Relaxed surfaces of Mn3In2Cl8 (R-3m)

Miller indices refer to the conventional cell with roughly a = 7.3 Å, c = 22.6 Å. A slab's termination, or an adsorbate's site, needn't be the most stable one. Unless it was free, the lattice is the bulk crystal's, which may come from another functional.

A (21-31) slab (80 Cl, 20 In and 30 Mn atoms), relaxed in r2SCAN+rVV10 with the first 52 atoms held:
130
Lattice="8.5548 0 0 -1.9953 34.043 0 0 0 25.8525" pbc="T T F"
In 7.455 8.974 10.668
In 6.457 25.996 10.668
Cl 4.498 9.621 10.811
Cl 3.5 26.643 10.811
Cl 0.654 1.202 10.907
Cl -0.343 18.223 10.907
Mn 6.96 2.31 11.074
Mn 5.962 19.332 11.074
Cl 4.714 3.409 11.253
Cl -0.125 12.01 11.341
Cl 3.717 20.431 11.253
Cl -1.122 29.032 11.341
In 5.473 12.657 11.485
In 4.475 29.678 11.485
Cl 6.027 6.637 11.969
Cl 1.321 15.13 12.03
Cl 5.029 23.658 11.969
Cl 0.324 32.152 12.03
Mn 3.781 7.708 12.271
Mn 7.557 16.222 12.282
Mn 2.784 24.73 12.271
Mn 6.559 33.243 12.282
Cl 6.236 0.296 12.516
Cl 5.238 17.318 12.516
Cl 1.532 8.784 12.589
Cl 0.535 25.805 12.589
In 2.084 2.768 13.067
In 1.086 19.79 13.067
Cl 7.682 3.415 13.21
Cl 6.684 20.437 13.21
Cl 2.841 12.017 13.306
Cl 1.843 29.039 13.306
Mn 0.591 13.126 13.473
Mn -0.406 30.147 13.473
Cl 3.059 5.804 13.74
Cl 6.901 14.225 13.652
Cl 2.062 22.825 13.74
Cl 5.903 31.246 13.652
In 0.102 6.451 13.884
In -0.895 23.472 13.884
Cl 0.656 0.431 14.368
Cl 4.506 8.924 14.43
Cl -0.341 17.452 14.368
Cl 3.508 25.946 14.43
Mn 6.966 1.502 14.671
Mn 2.186 10.016 14.681
Mn 5.968 18.524 14.671
Mn 1.189 27.037 14.681
Cl -0.133 11.111 14.915
Cl -1.13 28.133 14.915
Cl 4.716 2.578 14.988
Cl 3.719 19.599 14.988
Cl 0.312 2.341 6.718
Cl -0.686 19.362 6.718
Cl 4.042 10.449 7.244
Cl 3.044 27.471 7.244
Cl 5.004 4.194 7.622
Cl 4.006 21.215 7.622
Cl 0.203 12.622 7.785
Cl -0.795 29.643 7.785
Mn 6.994 2.968 7.854
Mn 5.997 19.989 7.854
In 4.252 15.266 8.027
In 3.255 32.288 8.027
Mn 2.069 11.28 8.262
Mn 1.071 28.301 8.262
Cl 5.919 7.415 8.441
Cl 4.922 24.437 8.441
In 2.546 2.021 8.626
Cl 1.624 15.997 8.574
In 1.549 19.042 8.626
Cl 0.626 33.018 8.574
Cl 1.372 9.061 8.731
Cl 0.374 26.082 8.731
Mn 3.799 8.528 8.771
Mn 2.801 25.55 8.771
Cl 6.136 1.051 9.021
Cl 5.139 18.073 9.021
Cl 7.776 4.314 9.744
Cl 2.99 12.994 9.7
Cl 6.778 21.336 9.744
Cl 1.993 30.016 9.7
Mn 0.636 14.035 9.793
Mn -0.362 31.056 9.793
Mn 5.338 5.375 9.873
Mn 4.34 22.396 9.873
Cl 3.071 6.448 10.103
Cl 6.915 15.011 10.134
Cl 2.073 23.469 10.103
Cl 5.918 32.033 10.134
In 4.306 13.649 15.563
In 3.308 30.671 15.563
Cl 1.162 14.234 15.779
Cl 0.164 31.255 15.779
Cl 6.197 5.914 15.873
Cl 5.199 22.935 15.873
Mn 3.893 7.037 16.022
Mn 2.895 24.059 16.022
Cl 1.565 8.065 16.117
Cl 0.568 25.087 16.117
Cl 5.247 16.724 16.239
Cl 4.249 33.746 16.239
Cl 7.92 2.932 16.571
Cl 6.923 19.954 16.571
In 2.455 0.108 16.805
In 1.457 17.13 16.805
Mn 5.286 3.89 16.882
Cl 2.722 11.346 16.858
Mn 4.288 20.912 16.882
Cl 1.724 28.367 16.858
Mn 0.335 12.148 17.034
Mn -0.662 29.169 17.034
Cl 3.258 5.086 17.366
Cl 6.735 13.179 17.435
Cl 2.26 22.108 17.366
Cl 5.737 30.2 17.435
Cl 5.002 8.452 17.828
Cl 4.005 25.473 17.828
Mn 7.14 1.112 17.934
Mn 6.142 18.134 17.934
In 7.627 7.48 18.171
In 6.629 24.502 18.171
Cl -0.311 10.358 18.58
Cl -1.309 27.379 18.58
Cl 0.419 0.023 18.79
Cl 5.353 2.394 18.8
Cl -0.579 17.044 18.79
Cl 4.355 19.416 18.8
In 5.498 11.116 19.014
In 4.5 28.137 19.014

A (10-11) slab (32 Cl, 8 In and 12 Mn atoms), relaxed in r2SCAN+rVV10 with the first 24 atoms held:
52
Lattice="8.5548 0 0 2.1865 13.3075 0 0 0 25.2147" pbc="T T F"
Cl 6.027 0.919 10.188
Cl 4.498 4.12 10.184
Cl 2.843 7.572 10.188
Cl 9.868 10.773 10.184
Mn 3.781 1.809 10.856
Mn 9.152 8.463 10.856
Cl 1.532 2.697 11.54
Cl 8.43 6.157 11.54
Cl 6.903 9.351 11.54
Cl 5.246 12.811 11.54
In 0.102 0.054 11.907
In 5.473 6.708 11.907
Cl 4.506 2.165 13.308
Cl 9.876 8.818 13.308
Cl 2.841 5.455 13.375
Cl 8.211 12.108 13.375
Mn 2.186 3.092 13.936
Mn 9.146 6.429 13.931
Mn 7.557 9.746 13.936
Mn 5.962 13.082 13.931
Cl 1.53 0.735 14.494
Cl 8.422 4.03 14.549
Cl 6.901 7.389 14.494
Cl 5.238 10.684 14.549
Cl 5.734 2.743 6.93
Cl 2.55 9.397 6.93
Cl 4.399 6.195 7.191
Cl 9.77 12.849 7.191
Cl 1.464 4.792 7.767
Cl 6.834 11.445 7.767
Mn 5.443 0.491 7.889
Mn 3.796 3.929 7.886
Mn 2.259 7.145 7.889
Mn 9.167 10.583 7.886
Cl 3.049 1.461 8.433
Cl 8.419 8.115 8.433
In 7.689 3.68 9.428
In 4.505 10.334 9.428
In 4.306 6.159 16.033
In 9.677 12.813 16.033
Cl 4.489 -0.001 16.377
Cl 2.803 3.495 16.381
Cl 1.305 6.653 16.377
Cl 8.174 10.149 16.381
Mn 9.039 4.325 16.874
Mn 5.855 10.979 16.874
Cl 8.393 2.143 17.777
Cl 6.949 5.21 17.776
Cl 5.209 8.797 17.777
Cl 3.765 11.864 17.776
In 5.822 2.806 18.422
In 2.638 9.46 18.422

A (21-34) slab (48 Cl, 12 In and 18 Mn atoms), relaxed in r2SCAN+rVV10 with the first 37 atoms held:
78
Lattice="8.5548 0 0 2.1865 18.4436 0 0 0 28.7685" pbc="T T F"
Mn 5.371 3.322 11.428
Cl 2.843 15.069 11.599
Cl 6.025 5.737 11.686
In 4.271 17.691 12.131
Cl 3.052 4.003 12.318
Cl 8.43 13.285 12.402
Mn 3.776 6.471 12.533
Mn 9.152 15.687 12.526
Cl 4.506 8.931 12.741
Cl 9.868 18.089 12.66
In 5.473 13.682 12.932
Cl 1.53 7.189 13.384
Cl 6.903 16.297 13.466
Mn 2.186 9.597 13.643
Cl 6.027 2.9 13.813
Cl 2.841 12.012 13.9
In 7.455 5.522 14.345
Cl 8.422 10.277 14.533
Cl 3.059 1.115 14.617
Mn 3.781 3.517 14.74
Mn 9.146 12.745 14.748
Cl 4.498 5.92 14.875
Cl 9.876 15.206 14.956
In 8.657 1.513 15.147
Cl 6.901 13.464 15.598
Cl 1.532 4.127 15.68
Mn 7.557 15.871 15.857
Cl 2.843 9.175 16.027
Cl 8.211 18.286 16.114
In 4.271 11.796 16.56
Cl 5.238 16.552 16.747
Cl 8.43 7.39 16.831
Mn 3.776 0.576 16.962
Mn 9.152 9.792 16.954
Cl 9.868 12.195 17.089
Cl 4.506 3.037 17.17
In 5.473 7.787 17.361
In 2.603 5.503 7.675
Cl 2.317 14.101 7.729
Cl 7.067 1.211 7.956
In 3.983 1.243 8.071
Cl 8.226 5.701 8.237
Cl 1.682 3 8.504
Mn 7.795 3.414 8.712
Cl 5.191 3.838 8.967
Cl 5.811 8.923 9.132
Mn 2.146 15.597 9.344
In 7.162 11.395 9.353
Cl 3.073 17.845 9.436
Cl 8.471 16.339 10.057
Cl 2.983 7.05 10.182
Mn 7.192 0.328 10.295
Mn 3.914 9.546 10.453
Cl 4.713 11.86 10.459
In 8.433 7.557 10.636
Cl 4.801 0.963 10.887
Cl 7.882 2.701 11.042
Cl 1.648 10.115 11.179
Cl 1.563 1.399 17.877
Cl 6.919 10.417 17.871
Mn 2.146 3.79 18.004
Cl 8.249 15.541 18.293
Cl 2.963 5.979 18.749
Cl 5.191 13.671 18.775
In 9.465 18.246 18.92
Cl 8.579 4.428 19.038
Mn 9.207 6.777 19.058
Cl 1.38 9.222 19.32
Mn 5.776 16.127 19.265
Cl 4.358 0.024 19.353
In 2.157 14.109 19.64
Cl 3.447 16.59 19.835
Mn 7.558 9.909 20.184
Cl 7.188 7.541 20.3
Mn 6.387 12.999 20.746
Cl 8.566 12.015 20.884
Cl 5.453 10.838 21.128
Cl 6.51 15.214 21.49

A (10-12) slab (48 Cl, 12 In and 18 Mn atoms), relaxed in r2SCAN+rVV10 with the first 29 atoms held:
78
Lattice="7.3728 0 0 0 25.6524 0 0 0 24.9727" pbc="T T F"
Cl 3.683 21.542 10.414
Cl 1.776 1.421 10.868
Cl 5.603 1.42 10.864
Mn 0.006 3.18 11.134
In 0 24.626 11.093
In 0 7.385 11.175
Cl 1.776 4.938 11.4
Cl 5.603 4.94 11.404
Cl 3.683 10.469 11.854
Cl 7.372 10.563 11.9
Mn 1.839 12.263 12.063
Mn 5.526 12.258 12.053
Cl 3.686 13.958 12.216
Cl 7.369 14.051 12.261
Cl 1.916 19.581 12.712
Cl 5.462 19.583 12.715
In 3.686 17.135 12.94
Mn 3.692 21.341 12.981
In 3.686 25.547 13.022
Cl 5.462 23.1 13.247
Cl 1.916 23.101 13.251
Cl 7.369 2.979 13.702
Cl 3.686 3.072 13.747
Mn 1.839 4.767 13.9
Mn 5.526 4.772 13.91
Cl 7.372 6.467 14.063
Cl 3.683 6.56 14.108
Cl 1.776 12.092 14.562
Cl 5.603 12.09 14.559
In 0.044 13.815 7.149
Cl 5.751 16.132 7.117
In 7.364 21.825 7.32
Cl 1.723 16.036 7.457
Cl 3.685 2.949 7.729
Cl 1.705 19.595 7.691
Cl 5.659 19.623 7.719
Mn 0.016 17.71 7.85
Cl 0.007 25.626 7.912
Mn 1.941 1.43 8.439
Mn 5.441 1.436 8.434
Cl 3.694 25.332 8.379
Cl 7.371 3.229 8.561
In 3.593 6.726 8.733
Cl 1.965 8.948 8.839
Cl 5.367 8.804 8.988
In 3.843 14.89 9.326
Mn 3.695 10.526 9.429
Cl 5.478 12.309 9.481
Cl 1.99 12.429 9.496
Cl 3.677 18.043 10.056
Mn 1.846 19.696 10.209
Mn 5.495 19.723 10.223
Cl 0.005 21.438 10.213
Cl 7.353 17.89 10.294
Mn 0.008 13.802 14.806
In 0.005 9.501 14.94
Cl 1.723 15.69 14.963
Cl 5.654 15.698 14.965
In 0.003 18.257 15.208
Cl 3.68 21.19 15.526
Mn 1.761 22.995 15.683
Mn 5.609 22.996 15.677
Cl 0.002 24.71 15.854
Cl 7.368 21.418 16.296
Cl 3.689 24.415 16.273
Cl 1.962 4.727 16.446
Cl 5.414 4.718 16.45
Mn 3.688 6.629 16.525
In 3.682 2.52 16.667
Cl 1.987 8.262 17.004
Cl 5.399 8.252 16.995
In 3.699 10.57 16.999
Cl 7.363 13.785 17.331
Mn 1.932 15.593 17.377
Mn 5.426 15.595 17.379
Cl 3.68 17.326 17.508
Cl 3.678 14.03 18.021
Cl 7.369 17.009 18.034

A (31-42) slab (48 Cl, 12 In and 18 Mn atoms), relaxed in r2SCAN+rVV10 with the first 34 atoms held:
78
Lattice="8.5548 0 0 4.373 23.3512 0 0 0 26.4751" pbc="T T F"
Mn 3.776 6.144 11.082
Mn 5.968 17.81 11.079
Cl 1.53 7.219 11.373
In 4.271 12.814 11.363
Cl 3.719 18.847 11.505
Cl 7.69 1.866 11.602
Cl 9.868 13.443 11.572
Mn 5.371 2.926 11.965
Cl 3.052 3.992 12.309
Cl 5.246 15.765 12.344
Cl 2.843 10.355 12.417
In 10.844 16.393 12.554
Cl 5.027 21.99 12.551
Mn 9.152 11.39 12.828
Mn 11.333 23.075 12.831
Cl 4.714 0.799 13.122
In 7.455 6.395 13.112
Cl 4.498 7.023 13.321
Cl 6.903 12.427 13.254
Cl 6.692 18.798 13.351
Mn 4.373 19.857 13.714
Cl 8.43 9.345 14.093
Cl 10.609 20.923 14.058
Cl 6.027 3.936 14.166
In 5.473 9.973 14.303
Cl 8.211 15.57 14.3
Mn 3.781 4.971 14.577
Mn 5.962 16.655 14.58
Cl 3.717 17.73 14.871
In 6.457 23.326 14.861
Cl 1.532 6.007 15.003
Cl 7.682 0.603 15.07
Cl 9.876 12.378 15.1
Mn 7.557 13.438 15.462
Cl 5.68 6.686 6.749
In 1.753 2.227 7.542
Cl 1.784 8.338 7.853
Cl 7.64 2.932 7.993
Mn 3.794 7.117 7.968
In 7.88 5.945 8.486
Cl 0.69 0.041 8.817
Cl 3.015 5.098 8.943
Cl 2.472 11.507 8.984
Cl 6.902 13.222 9.067
In 9.15 18.884 9.247
Mn 7.088 0.99 9.427
Mn 8.88 12.34 9.645
Cl 6.551 19.635 9.596
Cl 4.74 1.867 9.719
Cl 4.563 8.31 9.973
Mn 2.124 9.288 10.184
Cl 10.683 22.222 10.502
Cl 8.108 16.761 10.564
Cl 8.314 10.2 10.714
In 7.674 22.711 10.731
Cl 6.05 5.055 10.77
Cl 3.106 2.929 15.834
Cl 5.471 14.59 15.889
Cl 4.979 20.854 15.984
In 8.495 3.477 16.151
Mn 9.142 10.134 16.285
Mn 11.229 21.744 16.4
Cl 2.896 9.365 16.517
Cl 8.925 22.838 16.592
Cl 7.051 17.821 16.676
Cl 4.498 6.082 16.765
In 9.718 16.895 16.765
Cl 7.211 11.506 16.903
Mn 2.108 7.108 17.086
Cl 10.202 19.693 17.377
Cl 8.504 8.14 17.534
Mn 3.75 3.936 17.944
Cl 6.161 3.273 17.996
In 7.431 20.265 18
Mn 5.406 1.001 18.249
Cl 11.679 22.991 18.535
Cl 1.833 5.206 18.633
Cl 3.439 1.85 19.266

A (20-25) slab (64 Cl, 16 In and 24 Mn atoms), relaxed in r2SCAN+rVV10 with the first 52 atoms held:
104
Lattice="14.7527 0 0 3.7009 18.2592 0 0 0 22.893" pbc="T T F"
In 7.381 4.368 9.764
In 14.757 4.368 9.764
Mn 7.376 0.176 10.145
Mn 14.752 0.176 10.145
Cl 3.701 7.508 10.131
Cl 11.077 7.508 10.131
Mn 9.236 9.309 10.149
Mn 16.613 9.309 10.149
Cl 3.696 11.016 10.138
Cl 11.072 11.016 10.138
Cl 5.476 16.662 10.064
Cl 9.304 16.665 10.067
Cl 12.852 16.662 10.064
Cl 16.681 16.665 10.067
Cl 1.772 1.956 10.236
Cl 5.608 1.957 10.235
Cl 9.148 1.956 10.236
Cl 12.984 1.957 10.235
Cl 7.387 7.608 10.167
Cl 14.763 7.608 10.167
Mn 5.538 9.313 10.154
Mn 12.914 9.313 10.154
Cl 7.385 11.108 10.164
Cl 14.761 11.108 10.164
In 3.702 14.251 10.535
In 11.078 14.251 10.535
In 7.389 15.36 12.358
In 14.766 15.36 12.358
Cl 7.384 0.241 12.725
Cl 14.76 0.241 12.725
Mn 1.845 2.045 12.748
Mn 5.543 2.042 12.743
Mn 9.222 2.045 12.748
Mn 12.92 2.042 12.743
Cl 7.379 3.748 12.732
Cl 14.756 3.748 12.732
Cl 5.612 9.397 12.661
Cl 9.159 9.394 12.658
Cl 12.988 9.397 12.661
Cl 16.535 9.394 12.658
Mn 7.384 11.168 12.739
Mn 14.76 11.168 12.739
Cl 3.694 0.34 12.761
Cl 11.07 0.34 12.761
Cl 3.692 3.84 12.758
Cl 11.069 3.84 12.758
Cl 5.616 12.949 12.829
Cl 9.156 12.947 12.83
Cl 12.992 12.949 12.829
Cl 16.533 12.947 12.83
In 7.385 6.983 13.129
In 14.761 6.983 13.129
Cl 7.393 17.935 6.821
Cl 14.77 17.935 6.821
In 3.698 11.285 7.178
In 11.075 11.285 7.178
Cl 3.704 14.986 7.23
Cl 11.081 14.986 7.23
Cl 1.977 5.568 7.41
Cl 5.399 5.554 7.404
Cl 9.353 5.568 7.41
Cl 12.775 5.554 7.404
In 3.681 3.364 7.477
In 11.058 3.364 7.477
Cl 0.003 0.015 7.589
Cl 7.379 0.015 7.589
Cl 1.966 9.118 7.612
Cl 5.423 9.109 7.616
Cl 9.343 9.118 7.612
Cl 12.799 9.109 7.616
Mn 5.64 16.475 7.641
Mn 9.146 16.476 7.642
Mn 13.016 16.475 7.641
Mn 16.523 16.476 7.642
Mn 3.693 7.225 7.726
Mn 11.07 7.225 7.726
Cl 7.394 14.729 7.713
Cl 14.77 14.729 7.713
Mn 3.694 4.119 15.159
Mn 11.07 4.119 15.159
Cl 3.695 14.871 15.181
Cl 11.071 14.871 15.181
Cl 1.963 2.23 15.281
Cl 5.424 2.24 15.282
Cl 9.339 2.23 15.281
Cl 12.8 2.24 15.282
Cl 7.391 11.33 15.301
Cl 14.767 11.33 15.301
Mn 5.461 13.132 15.254
Mn 9.312 13.132 15.259
Mn 12.837 13.132 15.254
Mn 16.688 13.132 15.259
In 3.677 7.98 15.425
In 11.053 7.98 15.425
Cl 1.978 5.774 15.495
Cl 5.399 5.794 15.472
Cl 9.354 5.774 15.495
Cl 12.775 5.794 15.472
In 3.699 0.063 15.711
In 11.076 0.063 15.711
Cl 7.384 14.621 15.674
Cl 14.76 14.621 15.674
Cl 3.702 11.67 16.059
Cl 11.079 11.67 16.059

A (10-10) slab (48 Cl, 12 In and 18 Mn atoms), relaxed in r2SCAN+rVV10 with the first 38 atoms held:
78
Lattice="7.3728 0 0 0 22.2501 0 0 0 28.2323" pbc="T T F"
Cl 1.916 13.439 11.429
Cl 5.462 13.439 11.433
Mn 1.839 -0.002 11.481
Mn 5.526 -0.002 11.469
Cl 1.776 8.808 11.517
Cl 5.603 8.807 11.521
Cl 3.686 1.392 12.458
Cl 7.369 1.45 12.543
Cl 7.369 5.962 12.536
In 0 11.042 12.541
Mn 3.692 14.831 12.54
In 0 18.62 12.539
Cl 3.686 6.02 12.622
Mn 1.839 7.414 13.599
Mn 5.526 7.414 13.61
Cl 5.462 16.223 13.647
Cl 1.776 20.854 13.563
Cl 5.603 20.855 13.559
Cl 1.916 16.223 13.65
Cl 7.372 8.807 14.587
In 3.686 3.786 14.669
Cl 3.683 8.866 14.673
Cl 3.683 13.378 14.666
In 3.686 18.457 14.671
Mn 0.006 22.247 14.67
Cl 7.372 13.436 14.752
Cl 1.916 6.02 15.689
Cl 5.462 6.02 15.693
Mn 1.839 14.829 15.74
Mn 5.526 14.83 15.729
Cl 1.776 1.389 15.776
Cl 5.603 1.388 15.78
Cl 3.686 16.223 16.717
In 0 3.623 16.8
Mn 3.692 7.412 16.799
In 0 11.201 16.798
Cl 7.369 16.281 16.803
Cl 7.369 20.793 16.796
Cl 5.463 21.645 6.899
Cl 1.993 20.876 7.103
In 7.056 19.558 7.647
In 0.004 4.279 8.083
Cl 3.69 13.913 8.23
Cl 7.372 13.632 8.309
Mn 3.652 22.044 8.348
Cl 1.63 6.305 9.064
Cl 5.617 6.002 9.299
Cl 1.921 1.313 9.353
Cl 5.415 1.519 9.509
Mn 1.762 14.874 9.452
Mn 5.612 14.875 9.465
Cl 0.006 16.495 9.996
In 3.669 11.328 10.123
In 3.576 3.606 10.352
Mn 7.337 7.249 10.481
Cl 3.686 16.332 10.485
Cl 3.72 20.737 10.477
Cl 7.368 20.812 10.489
Cl 3.681 20.595 17.289
Mn 1.907 0.049 17.79
Mn 5.461 0.045 17.798
Cl 1.929 8.927 17.778
Cl 5.425 8.934 17.774
Cl 1.783 13.464 17.871
Cl 5.609 13.482 17.872
Cl 3.674 5.965 18.775
Cl 3.685 1.218 18.948
Mn 0.031 14.991 18.876
Cl 0 0.939 19.044
Cl 7.354 5.926 19.286
In 3.763 17.749 19.386
Mn 1.74 7.602 19.795
Mn 5.572 7.592 19.778
In 3.713 13.447 20.224
Cl 1.833 15.827 20.264
Cl 5.637 15.778 20.323
Cl 7.338 8.85 20.912
Cl 3.66 8.254 21.135

A (10-10) slab (80 Cl, 20 In and 30 Mn atoms), relaxed in r2SCAN+rVV10 with the first 38 atoms held:
130
Lattice="7.3728 0 0 0 22.2501 0 0 0 36.7512" pbc="T T F"
Cl 1.916 6.02 15.689
Cl 5.462 6.02 15.693
Mn 1.839 14.829 15.74
Mn 5.526 14.83 15.729
Cl 1.776 1.389 15.776
Cl 5.603 1.388 15.78
Cl 3.686 16.223 16.717
In 0 3.623 16.8
Mn 3.692 7.412 16.799
In 0 11.201 16.798
Cl 7.369 16.281 16.803
Cl 7.369 20.793 16.796
Cl 3.686 20.851 16.882
Cl 1.776 13.435 17.822
Cl 5.603 13.436 17.819
Cl 1.916 8.804 17.91
Cl 5.462 8.804 17.906
Mn 1.839 22.245 17.859
Mn 5.526 22.245 17.87
Cl 7.372 1.388 18.847
Cl 3.683 1.447 18.933
Cl 3.683 5.959 18.926
In 3.686 11.038 18.93
Mn 0.006 14.828 18.929
In 3.686 18.617 18.928
Cl 7.372 6.017 19.011
Cl 1.916 20.851 19.948
Mn 1.839 7.41 20
Mn 5.526 7.411 19.988
Cl 1.776 16.22 20.036
Cl 5.603 16.22 20.04
Cl 5.462 20.851 19.952
Cl 3.686 8.804 20.977
In 0 3.782 21.058
Cl 7.369 8.862 21.062
Cl 7.369 13.374 21.055
In 0 18.454 21.06
Mn 3.692 22.243 21.059
Cl 5.116 21.886 7.059
Cl 1.608 20.333 7.152
In 6.417 19.571 7.903
In 7.145 3.886 7.999
Cl 3.708 13.842 8.231
Mn 3.115 21.744 8.221
Cl 0.014 13.469 8.403
Cl 1.495 6.076 9.012
Cl 1.895 1.311 9.207
Cl 5.509 5.742 9.364
Mn 1.775 14.78 9.49
Mn 5.636 14.778 9.514
Cl 5.592 2.01 9.706
Cl 0.028 16.445 9.869
In 3.681 11.411 10.064
In 3.4 3.9 10.343
Cl 3.71 20.888 10.449
Cl 7.288 21.031 10.413
Mn 7.287 6.963 10.514
Cl 3.711 16.271 10.463
Mn 5.509 0.299 11.418
Cl 1.721 8.643 11.428
Cl 5.637 8.639 11.406
Mn 1.817 0.133 11.453
Cl 1.97 13.366 11.464
Cl 5.417 13.353 11.471
In 7.28 18.757 12.336
In 0.02 10.782 12.446
Cl 3.609 1.457 12.5
Cl 0.055 1.523 12.627
Cl 3.701 5.974 12.64
Mn 3.699 14.872 12.603
Cl 0.006 5.794 12.675
Cl 1.731 20.827 13.474
Cl 5.593 20.94 13.477
Mn 1.853 7.365 13.579
Mn 5.506 7.376 13.613
Cl 1.9 16.238 13.638
Cl 5.497 16.215 13.638
Cl 7.367 8.775 14.546
Cl 3.68 8.853 14.633
In 3.701 18.504 14.632
In 3.682 3.698 14.695
Cl 3.681 13.381 14.676
Mn 0.003 22.23 14.656
Cl 0.002 13.424 14.752
Cl 3.686 13.398 21.143
Cl 1.792 6.013 22.088
Cl 5.585 6.017 22.082
Mn 1.852 14.781 22.108
Mn 5.512 14.784 22.119
Cl 1.969 1.439 22.219
Cl 5.419 1.438 22.21
Cl 7.372 16.177 23.086
Mn 0.006 7.43 23.192
In 3.69 11.075 23.232
Cl 3.682 16.216 23.17
Cl 3.682 20.8 23.188
Cl 0.004 20.902 23.246
In 3.693 3.818 23.405
Cl 1.735 8.89 24.244
Cl 5.634 8.894 24.249
Cl 1.881 13.397 24.238
Cl 5.496 13.394 24.243
Mn 1.831 22.222 24.229
Mn 5.532 22.213 24.203
Cl 0.008 1.508 25.303
Cl 7.351 6 25.256
Mn 3.692 14.82 25.346
In 0.005 18.263 25.325
Cl 3.695 1.342 25.355
In 0.007 11.551 25.848
Cl 3.667 5.904 25.896
Mn 1.887 7.605 26.274
Mn 5.454 7.603 26.279
Cl 1.756 20.802 26.326
Cl 5.647 20.821 26.323
Cl 1.945 16.301 26.364
Cl 5.418 16.305 26.362
Mn 0.035 0.115 27.304
Cl 3.672 8.895 27.332
Cl 3.673 13.462 27.415
Cl 7.36 8.327 27.614
In 3.754 2.834 27.911
Cl 7.361 13.413 28.14
Mn 1.792 15.121 28.465
Mn 5.561 15.123 28.458
In 3.718 20.833 28.612
Cl 1.826 0.912 28.748
Cl 5.64 0.878 28.788
Cl 7.364 16.444 29.444
Cl 3.68 15.766 29.817

A (11-20) slab (32 Cl, 8 In and 12 Mn atoms), relaxed in r2SCAN+rVV10 with the first 20 atoms held:
52
Lattice="8.5548 0 0 2.1865 11.0784 0 0 0 29.0857" pbc="T T F"
Cl 6.243 1.224 12.703
In 3.287 1.886 12.703
Cl 7.69 4.419 12.7
Mn 5.371 5.539 12.71
Cl 3.052 6.659 12.7
In 7.455 9.193 12.703
Cl 4.498 9.855 12.703
Mn 6.96 2.774 14.543
Cl 4.714 3.886 14.479
Cl 6.027 7.192 14.479
Mn 3.781 8.304 14.543
Cl 0.654 1.656 14.62
Cl 10.087 9.422 14.62
Mn 0 0 16.396
Cl 6.236 1.12 16.387
In 2.084 3.653 16.39
Cl 7.682 4.316 16.389
Cl 3.059 6.763 16.389
In 8.657 7.425 16.39
Cl 4.506 9.958 16.387
Cl 8.883 1.777 6.749
Cl 9.414 9.597 7.071
In 6.176 6.533 8.039
Cl 3.194 6.169 8.191
Mn 7.645 0.579 8.296
Mn 2.31 8.293 8.321
In 1.84 3.105 8.669
Cl 4.285 9.515 8.892
Cl 5.558 1.26 9.129
Cl 7.745 4.369 9.149
Cl 0.25 1.212 10.366
Cl 9.899 8.594 10.5
Mn 6.803 2.748 10.729
Cl 5.959 7.204 10.875
Cl 4.615 3.972 10.977
Mn 3.728 8.373 10.984
Cl 0.651 1.67 18.187
Mn 6.986 2.716 18.192
Mn 3.88 8.3 18.192
Cl 10.118 9.443 18.193
Cl 4.543 3.595 18.409
Cl 5.975 6.978 18.492
Cl 6.198 0.787 19.946
Cl 2.791 6.779 19.911
Cl 4.694 9.922 19.905
Cl 7.159 4.158 20.307
Mn 4.947 5.683 20.43
In 7.196 8.677 20.513
Mn 5.18 2.715 20.575
In 2.2 9.405 21.152
Cl 3.898 3.997 21.94
Cl 5.701 7.129 22.143

A (11-20) slab (48 Cl, 12 In and 18 Mn atoms), relaxed in r2SCAN+rVV10 with the first 20 atoms held:
78
Lattice="8.5548 0 0 2.1865 11.0784 0 0 0 36.4585" pbc="T T F"
Mn 0 0 16.396
Cl 6.236 1.12 16.387
In 2.084 3.653 16.39
Cl 7.682 4.316 16.389
Cl 3.059 6.763 16.389
In 8.657 7.425 16.39
Cl 4.506 9.958 16.387
Cl 0.656 1.653 18.166
Mn 6.966 2.765 18.229
Mn 3.776 8.314 18.229
Cl 10.085 9.425 18.166
Cl 4.716 3.883 18.307
Cl 6.025 7.195 18.307
Cl 6.243 1.224 20.076
In 3.287 1.886 20.076
Cl 7.69 4.419 20.073
Mn 5.371 5.539 20.083
Cl 3.052 6.659 20.073
In 7.455 9.193 20.076
Cl 4.498 9.855 20.076
Cl 0.462 1.576 6.891
Cl 9.211 9.434 7.25
Cl 2.626 5.789 7.903
Mn 7.616 0.412 8.329
In 5.734 5.755 8.342
Mn 2.09 7.967 8.379
Cl 4.125 9.157 8.796
In 1.931 2.81 8.861
Cl 5.562 1.376 9.004
Cl 8.048 4.19 9.324
Cl 8.645 0.863 10.488
Cl 9.912 8.275 10.639
Mn 6.854 2.621 10.737
Cl 4.794 4.161 10.816
Cl 6.045 7.255 10.907
Mn 3.789 8.401 11.081
In 3.085 2.245 12.333
In 7.694 9.317 12.525
Cl 5.936 1.308 12.69
Cl 7.709 4.302 12.75
Cl 4.5 9.973 12.723
Mn 5.549 5.57 12.773
Cl 3.217 6.637 12.811
Cl 4.658 3.902 14.431
Cl 6.153 7.298 14.456
Cl 0.608 1.626 14.588
Mn 6.907 2.764 14.557
Mn 3.857 8.322 14.573
Cl 10.104 9.403 14.591
Cl 4.662 3.88 21.842
Mn 6.915 2.783 21.92
Cl 6.075 7.186 21.851
Mn 3.81 8.3 21.885
Cl 0.652 1.704 22.013
Cl 10.084 9.383 22.061
Cl 6.24 1.004 23.671
Cl 3.144 6.781 23.734
Cl 4.557 9.984 23.684
Mn 0.064 0.043 23.771
In 1.933 3.71 23.862
Cl 7.466 4.27 23.861
In 8.771 7.44 23.903
Mn 6.835 2.578 25.549
Mn 3.954 8.327 25.515
Cl 0.59 1.695 25.6
Cl 10.2 9.478 25.593
Cl 4.407 3.388 25.694
Cl 5.984 6.953 25.921
Cl 2.811 6.787 27.244
Cl 4.77 9.947 27.238
Cl 6.118 0.762 27.338
Cl 6.976 4.134 27.694
Mn 5.004 2.678 27.903
Mn 4.94 5.718 27.897
In 7.232 8.659 27.912
In 2.338 9.348 28.552
Cl 3.771 4.008 29.28
Cl 5.614 7.218 29.582
